Relaxed structures: I4/mcm TiSb2(101) on I4/mcm Fe2B(101)

3 cells of TiSb2(101) on 5 of Fe2B(101), with [010] along [10-1]; the film is strained by −1.0% and −4.2% in the plane and +2.7% along its normal. The learned potential PET-MAD placed the film on the substrate, for up to three pairs of terminations. DFT then relaxed up to 6 Å on each side of the interface, with the rest of the substrate held and the rest of the film rigid, and the same atoms of each slab alone.

The interface (35 B, 70 Fe, 36 Sb and 18 Ti atoms), relaxed in r2SCAN+rVV10:
159
Lattice="5.2391 4.028 0 -10.3618 8.0561 0 0 0 38.4" pbc="T T F"
Fe -2.423 3.475 7.177
Fe 1.745 3.475 7.177
Fe -5.52 7.503 7.177
Fe -1.352 7.503 7.177
Fe -4.449 11.532 7.177
B 1.723 1.325 7.447
B -5.542 5.353 7.447
B -1.374 5.353 7.447
B 2.794 5.353 7.447
B -4.471 9.381 7.447
Fe -0.361 1.857 7.716
Fe -3.458 5.885 7.716
Fe 0.71 5.885 7.716
Fe -6.555 9.913 7.716
Fe -2.387 9.913 7.716
Fe -4.529 3.998 8.802
Fe -0.361 3.998 8.802
Fe 3.807 3.998 8.802
Fe -7.626 8.025 8.802
Fe -3.458 8.025 8.802
B 0.652 0.501 9.071
B -2.445 4.529 9.071
B 1.723 4.529 9.071
B -5.542 8.557 9.071
B -1.374 8.557 9.071
Fe -2.467 2.379 9.341
Fe 1.701 2.379 9.341
Fe -5.564 6.407 9.341
Fe -1.395 6.407 9.341
Fe -4.492 10.435 9.341
Fe -0.398 1.828 10.426
Fe -3.494 5.856 10.426
Fe 0.673 5.856 10.426
Fe -6.591 9.884 10.426
Fe -2.423 9.884 10.426
B -3.516 3.706 10.696
B 0.652 3.706 10.696
B 4.82 3.706 10.696
B -6.613 7.734 10.696
B -2.445 7.734 10.696
Fe -1.432 4.238 10.966
Fe 2.736 4.238 10.966
Fe -8.697 8.266 10.966
Fe -4.529 8.266 10.966
Fe -0.361 8.266 10.966
Fe -2.503 2.35 12.051
Fe 1.665 2.351 12.051
Fe -5.6 6.379 12.051
Fe -1.432 6.378 12.051
Fe -4.529 10.406 12.051
B -0.419 2.882 12.32
B 3.749 2.882 12.32
B -7.684 6.91 12.32
B -3.516 6.91 12.32
B 0.652 6.91 12.32
Fe -0.436 0.726 12.579
Fe -3.533 4.75 12.581
Fe 0.632 4.755 12.584
Fe -6.63 8.778 12.575
Fe -2.457 8.778 12.579
Fe -1.473 4.234 13.689
Fe 2.698 4.243 13.676
Fe -8.732 8.259 13.674
Fe -4.564 8.256 13.666
Fe -0.398 8.259 13.697
B -1.45 2.101 13.883
B 2.726 2.102 13.868
B -4.55 6.121 13.886
B -0.389 6.12 13.902
B -3.479 10.143 13.884
Fe 0.621 2.594 14.224
Fe -6.653 6.617 14.226
Fe -2.487 6.615 14.233
Fe 1.68 6.616 14.247
Fe -5.576 10.648 14.217
Fe -6.718 8.772 15.238
Fe -0.521 0.72 15.254
Fe -3.642 4.733 15.266
Fe 0.536 4.744 15.29
Fe -2.559 8.762 15.268
B -1.572 5.233 15.627
B 2.617 5.244 15.633
B -8.785 9.252 15.611
B -4.647 9.262 15.59
B -5.735 5.239 15.655
Fe -1.516 3.069 15.844
Fe 2.697 3.077 15.805
Fe -8.79 7.092 15.809
Fe -4.626 7.106 15.824
Fe -0.469 7.101 15.865
Fe 0.655 2.568 16.946
B 0.593 0.484 17.013
B -2.551 4.485 17.043
B 1.689 4.467 17.023
Fe -6.733 6.631 16.968
Fe -2.592 6.604 16.97
B -5.644 8.531 16.984
Fe -5.661 10.622 17.007
Fe 1.599 6.636 17.063
B -1.51 8.556 17.09
Fe 3.784 4.945 17.447
Fe -3.575 8.954 17.434
Fe -0.476 4.895 17.462
Fe -4.646 4.953 17.455
Fe -7.686 8.93 17.452
Ti 2.521 2.995 18.706
Sb -0.703 7.097 18.907
Sb -3.967 11.17 18.87
Sb -4.178 6.972 19.091
Sb -0.48 2.834 19.158
Ti -2.645 4.649 19.324
Ti -6.725 5.788 19.324
Sb 2.176 5.695 19.404
Sb -6.724 8.761 19.993
Sb 1.16 2.178 21.351
Sb -4.283 3.584 21.544
Sb -4.153 8.928 21.526
Ti -3.506 6.258 21.844
Ti -8.636 7.542 21.777
Ti 1.709 4.847 21.962
Sb -1.064 4.855 22.101
Sb 4.205 3.616 22.211
Sb -6.257 6.16 22.301
Sb -1.714 2.417 23.533
Sb -1.7 7.734 23.583
Sb -6.86 9.15 23.566
Ti 0.694 0.993 24.092
Ti 0.707 6.353 24.125
Ti -4.514 7.675 24.111
Sb 1.443 3.671 24.539
Sb -3.757 5.014 24.539
Sb -3.718 10.385 24.539
Sb 3.985 3.704 25.846
Sb -1.215 5.047 25.846
Sb -6.416 6.39 25.846
Ti -0.485 2.366 26.309
Ti -0.446 7.737 26.309
Ti -5.646 9.079 26.309
Sb 1.954 6.328 26.777
Sb -3.247 7.671 26.777
Sb -8.447 9.014 26.777
Sb 1.248 3.876 28.076
Sb -3.952 5.219 28.076
Sb -3.913 10.589 28.076
Ti -1.535 3.86 28.508
Ti -1.496 9.231 28.508
Ti -6.696 10.574 28.508
Sb -0.761 1.184 29.127
Sb -0.723 6.555 29.127
Sb -5.923 7.897 29.127
Sb 1.925 6.507 30.494
Sb -3.275 7.85 30.494
Sb -8.476 9.193 30.494
Ti 2.445 3.78 30.674
Ti -2.755 5.122 30.674
Ti -7.956 6.465 30.674
Sb -0.339 4.084 31.259
Sb -5.539 5.426 31.259
Sb -5.5 10.797 31.259

The strained slab of I4/mcm TiSb2(101) alone (36 Sb and 18 Ti atoms), relaxed in r2SCAN+rVV10:
54
Lattice="5.2391 4.028 0 -10.3618 8.0561 0 0 0 25.6" pbc="T T F"
Sb 0.557 4.7 6.689
Sb -4.643 6.042 6.689
Sb -4.604 11.414 6.689
Ti 2.938 3.622 7.319
Ti -2.262 4.965 7.32
Ti -7.462 6.308 7.319
Sb -1.743 2.232 7.546
Sb -1.704 7.603 7.546
Sb -6.904 8.945 7.546
Sb 0.908 2.201 8.823
Sb -4.293 3.544 8.823
Sb -4.254 8.915 8.824
Ti 1.686 4.889 9.482
Ti -3.514 6.231 9.482
Ti -8.714 7.574 9.482
Sb 4.113 3.528 9.922
Sb -1.088 4.87 9.923
Sb -6.288 6.213 9.922
Sb -1.807 2.422 11.242
Sb -1.768 7.792 11.242
Sb -6.969 9.135 11.242
Ti 0.598 1.019 11.701
Ti 0.637 6.39 11.701
Ti -4.564 7.733 11.701
Sb 1.374 3.693 12.155
Sb -3.826 5.035 12.155
Sb -3.787 10.406 12.155
Sb 3.916 3.726 13.462
Sb -1.284 5.069 13.462
Sb -6.484 6.411 13.462
Ti -0.554 2.387 13.925
Ti -0.515 7.758 13.925
Ti -5.715 9.101 13.925
Sb 1.885 6.35 14.393
Sb -3.315 7.692 14.393
Sb -8.516 9.035 14.393
Sb 1.179 3.898 15.691
Sb -4.021 5.24 15.691
Sb -3.982 10.611 15.691
Ti -1.604 3.882 16.124
Ti -1.565 9.252 16.124
Ti -6.765 10.595 16.124
Sb -0.83 1.205 16.743
Sb -0.791 6.576 16.743
Sb -5.992 7.919 16.743
Sb 1.856 6.529 18.11
Sb -3.344 7.871 18.11
Sb -8.545 9.214 18.11
Ti 2.376 3.801 18.289
Ti -2.824 5.144 18.289
Ti -8.025 6.486 18.289
Sb -0.408 4.105 18.875
Sb -5.608 5.448 18.875
Sb -5.569 10.818 18.875
